Relaxed structures: HfS2 on Bi2Se3

In the stack, the two sheets are strained by up to about 3% to share a cell.

The stack (Bi6Hf4S8Se9), relaxed in r2SCAN+rVV10:
27
Lattice="7.2066 0 0 -3.6033 6.2411 0 0 0 27.2011" pbc="T T F"
Se 0 0.001 7.01
Se 3.603 2.081 7.013
Se 0 4.161 7.013
Bi 2.401 0.001 8.56
Bi -1.201 2.08 8.56
Bi 2.402 4.162 8.56
Se 4.804 0.003 10.503
Se 1.203 2.08 10.503
Se 4.802 4.16 10.504
Bi 3.602 2.082 12.445
Bi 0 4.162 12.445
Bi -3.603 6.24 12.446
Se -1.197 2.09 13.989
Se 2.396 4.161 13.998
Se -1.2 6.233 13.995
S 2.11 1.215 17.317
S 5.713 1.204 17.323
S 0.308 4.33 17.306
S 3.918 4.331 17.312
Hf 0.311 0.17 18.763
Hf 3.913 0.169 18.764
Hf -1.491 3.292 18.764
Hf 2.111 3.292 18.764
S 0.311 2.25 20.212
S 3.914 2.249 20.211
S -1.49 5.368 20.214
S 2.112 5.368 20.213
